Relaxed structures: Fm-3m TaC(100) on R-3c Al2O3(01-12)

5 cells of TaC(100) on 2 of Al2O3(01-12), with [031] along [20-2-1]; the film is strained by +2.7% and −4.7% in the plane and +0.4% along its normal. The learned potential PET-MAD placed the film on the substrate, for up to three pairs of terminations. DFT then relaxed up to 6 Å on each side of the interface, with the rest of the substrate held and the rest of the film rigid, and the same atoms of each slab alone.

The interface (40 Al, 30 C, 60 O and 30 Ta atoms), relaxed in r2SCAN+rVV10:
160
Lattice="4.7491 5.1145 0 -4.7491 5.1145 0 0 0 43.2" pbc="T T F"
O -0.766 3.574 6.801
O -1.608 6.132 6.8
O 3.141 6.132 6.8
O -0.766 8.689 6.801
Al -2.239 2.68 7.208
Al -0.135 5.237 7.208
Al 4.614 5.237 7.208
Al -2.239 7.795 7.208
O 0.93 1.597 7.714
O -3.304 4.154 7.714
O 1.445 4.154 7.714
O 0.93 6.712 7.714
Al 0.019 3.032 8.49
Al -2.392 5.589 8.489
Al 2.357 5.589 8.489
Al 0.019 8.146 8.49
O -1.639 2.291 8.939
O -0.735 4.849 8.939
O 4.014 4.849 8.939
O -1.639 7.406 8.939
O 0.736 3.118 10.216
O -3.111 5.676 10.215
O 1.638 5.676 10.215
O 0.736 8.232 10.216
Al -0.001 4.905 10.602
Al -2.373 7.463 10.601
Al 2.376 7.462 10.601
Al -0.001 10.02 10.602
O -0.92 1.233 11.309
O -1.454 3.791 11.309
O 3.295 3.791 11.309
O -0.92 6.348 11.309
Al 0 2.676 12.017
Al -2.375 5.233 12.017
Al 2.375 5.233 12.017
Al 0 7.79 12.017
O 1.647 1.909 12.372
O -4.022 4.466 12.372
O 0.727 4.466 12.372
O 1.647 7.023 12.372
O -0.727 2.763 13.718
O -1.647 5.32 13.718
O 3.102 5.32 13.718
O -0.727 7.878 13.718
Al 0 4.553 14.073
Al -2.374 7.11 14.073
Al 2.374 7.11 14.073
Al 0 9.668 14.073
O 1.454 3.438 14.781
O -3.829 5.995 14.781
O 0.92 5.995 14.781
O 1.454 8.553 14.781
Al 0 2.323 15.489
Al -2.374 4.881 15.489
Al 2.374 4.881 15.489
Al 0 7.438 15.489
O -0.727 4.114 15.844
O -1.647 6.671 15.844
O 3.102 6.671 15.844
O -0.727 9.228 15.844
O 0.727 2.411 17.19
O -3.102 4.968 17.19
O 1.647 4.968 17.19
O 0.727 7.525 17.19
Al 0 4.201 17.545
Al -2.374 6.758 17.545
Al 2.374 6.758 17.545
Al 0 9.315 17.545
O -1.458 3.092 18.233
O 3.828 5.637 18.235
O -1.449 8.192 18.25
O -0.919 5.645 18.252
Al 0.008 1.966 18.928
Al -2.379 4.533 18.957
Al 2.38 4.517 18.957
Al -0.01 7.083 18.986
O 0.729 3.769 19.33
O -3.099 6.324 19.33
O 1.637 6.309 19.342
O 0.739 8.86 19.35
O -0.74 2.028 20.551
O 3.117 4.529 20.62
O -1.659 4.64 20.642
O -0.707 7.149 20.715
Al -0.017 3.87 21.031
Al -2.347 6.403 21.048
Al 2.348 6.42 21.036
Al 0.019 8.916 21.072
O 1.471 2.697 21.805
O -3.804 5.278 21.808
O 0.926 5.263 21.833
O 1.425 7.843 21.86
Al -0.105 1.645 22.257
Al -2.311 4.194 22.421
Al 2.464 4.212 22.358
O -0.787 3.299 22.624
O 3.134 5.912 22.62
Al 0.001 6.723 22.649
O -1.568 5.819 22.913
O -0.764 8.471 22.894
C 0.43 6.575 24.867
C -3.367 4.53 24.992
Ta -0.555 8.671 25.143
C 2.273 2.514 25.163
C -0.538 3.5 25.243
C 3.266 5.55 25.211
Ta -1.509 5.596 25.163
Ta 1.336 4.508 25.341
Ta 2.335 7.566 25.285
Ta 0.406 1.477 25.366
C 0.415 1.472 27.41
Ta -3.381 4.515 27.392
C 1.356 4.529 27.399
Ta 3.271 5.515 27.448
C -1.495 5.56 27.373
Ta 0.386 6.611 27.386
Ta -2.406 7.596 27.429
C 2.307 7.586 27.368
C -0.532 8.631 27.356
Ta -0.566 3.539 27.46
Ta 0.41 1.463 29.613
C -3.39 4.533 29.636
Ta 1.356 4.536 29.614
Ta -1.49 5.559 29.593
C 0.409 6.582 29.621
Ta 2.31 7.604 29.594
Ta -0.538 8.623 29.602
C 2.31 2.488 29.65
C -0.54 3.511 29.666
C 3.257 5.556 29.661
C 0.41 1.465 31.862
Ta 2.309 2.488 31.862
Ta -0.54 3.511 31.862
Ta -3.39 4.534 31.862
C 1.359 4.534 31.862
C -1.49 5.557 31.862
Ta 3.259 5.557 31.862
Ta 0.41 6.58 31.862
C 2.309 7.603 31.862
C -0.54 8.626 31.862
Ta 0.409 1.465 34.038
Ta 1.358 4.534 34.038
Ta -1.491 5.557 34.038
Ta 2.308 7.602 34.038
Ta -0.541 8.625 34.038
C 2.308 2.487 34.117
C -0.541 3.51 34.117
C -3.391 4.533 34.117
C 3.258 5.556 34.117
C 0.409 6.579 34.117
Ta 2.31 2.49 36.181
Ta -0.54 3.513 36.181
Ta -3.389 4.535 36.181
Ta 3.26 5.558 36.181
Ta 0.41 6.581 36.181
C 0.41 1.466 36.412
C 1.36 4.534 36.412
C -1.489 5.557 36.412
C 2.31 7.603 36.412
C -0.539 8.626 36.412

The strained slab of Fm-3m TaC(100) alone (30 C and 30 Ta atoms), relaxed in r2SCAN+rVV10:
60
Lattice="4.7491 5.1145 0 -4.7491 5.1145 0 0 0 25.6" pbc="T T F"
C -0.511 3.513 7.152
C -3.361 4.536 7.152
C 3.288 5.559 7.152
C 0.438 6.582 7.152
C -2.411 7.604 7.152
Ta 0.439 1.467 7.351
Ta 1.388 4.536 7.351
Ta -1.461 5.559 7.351
Ta 2.338 7.604 7.351
Ta -0.511 8.627 7.351
C 0.439 1.467 9.422
C 1.388 4.536 9.422
C -1.461 5.559 9.422
C 2.338 7.604 9.422
C -0.511 8.627 9.422
Ta -0.512 3.513 9.493
Ta -3.361 4.536 9.493
Ta 3.288 5.559 9.493
Ta 0.438 6.582 9.493
Ta -2.411 7.604 9.493
Ta 0.438 1.471 11.651
C -0.511 3.517 11.706
C -3.361 4.54 11.706
Ta 1.388 4.54 11.652
Ta -1.461 5.562 11.651
C 3.287 5.564 11.706
C 0.438 6.586 11.705
C -2.411 7.608 11.706
Ta 2.337 7.61 11.652
Ta -0.512 8.633 11.652
C 0.438 1.467 13.913
Ta -0.511 3.513 13.913
Ta -3.361 4.536 13.913
C 1.388 4.536 13.913
C -1.461 5.559 13.913
Ta 3.288 5.559 13.913
Ta 0.438 6.582 13.913
Ta -2.411 7.605 13.913
C 2.338 7.605 13.913
C -0.511 8.628 13.913
Ta 0.437 1.467 16.089
Ta 1.387 4.536 16.089
Ta -1.462 5.559 16.089
Ta 2.337 7.605 16.089
Ta -0.512 8.628 16.089
C -0.513 3.512 16.168
C -3.362 4.535 16.168
C 3.287 5.558 16.168
C 0.437 6.581 16.168
C -2.412 7.604 16.168
Ta -0.511 3.515 18.232
Ta -3.36 4.538 18.232
Ta 3.288 5.561 18.232
Ta 0.439 6.584 18.232
Ta -2.411 7.606 18.232
C 0.439 1.468 18.463
C 1.389 4.537 18.463
C -1.46 5.559 18.463
C 2.339 7.605 18.463
C -0.511 8.628 18.463
